Monoclinic InGa4SbP4 from first principles

This crystal was derived from InAl4Sb5 (Imm2; itself a constructed crystal) by replacing Al by Ga, then replacing 80% of the Sb by P in an ordered pattern.

How was it computed?
r2SCAN: meta-GGA DFT, gave the structure
HSE06: hybrid DFT, relaxed for itself
PBEsol: plane-wave DFT, relaxed for itself

Computing times, on virtual CPUs of a shared AMD EPYC server
Method | k-points | One run
r2SCAN | 6×6×6 | 2.7 min on 1 CPU
PBEsol | 6×6×6 | 1.8 min on 1 CPU
HSE06 | 4×4×4 | 2.4 min on 2 CPUs
One run is the wall time to compute the 10-atom cell from scratch, at fixed geometry with those k-points, plus any analysis of its bands, orbitals and charges, which differs between methods. Semilocal runs correct the energies, forces and stresses of HSE06 for a coarse k-mesh, and a single run's time leaves them out.

Spin-orbit coupling is left out of the properties listed below, though the crystal holds Sb. The formation energy's elemental references include orthorhombic P. The HSE06 k-mesh is coarse, which can put its gap about 0.05 eV off.

Where are the atoms?
The crystal is monoclinic, Cm (No. 8), with a = 20.822 Å, b = 4.008 Å, c = 5.685 Å, β = 105.7°. Its sites are Ga 2a (0.2031, 0, 0.246), 2a (0.8070, 0, 0.798), 2a (0.3961, 0, 0.385), 2a (0.5936, 0, 0.582); In 2a (0.0007, 0, 0.989); P 2a (0.4954, 0, 0.711), 2a (0.1021, 0, 0.362), 2a (0.8976, 0, 0.153), 2a (0.3046, 0, 0.562); Sb 2a (0.6998, 0, 0.958).

What does the calculation predict?
Method | Band gap (eV) | Formation energy (eV/atom) | Volume per atom (Å³) | Bulk modulus (GPa)
r2SCAN | 0.97 | −0.400 | 22.84 | n/a
HSE06 | 1.32 | −0.393 | 22.93 | n/a
PBEsol | 0.53 | −0.280 | 22.61 | 72

In r2SCAN the gap is nearly direct; the valence edge is mainly Sb p and Ga p; the conduction edge is mainly Ga s and P s.

What is known of its stability?
At 0 K, r2SCAN finds no imaginary vibration at the zone centre. Its r2SCAN energy of mixing from InGa4Sb5 and InGa4P5 in the Imm2 structure is +30 meV/atom.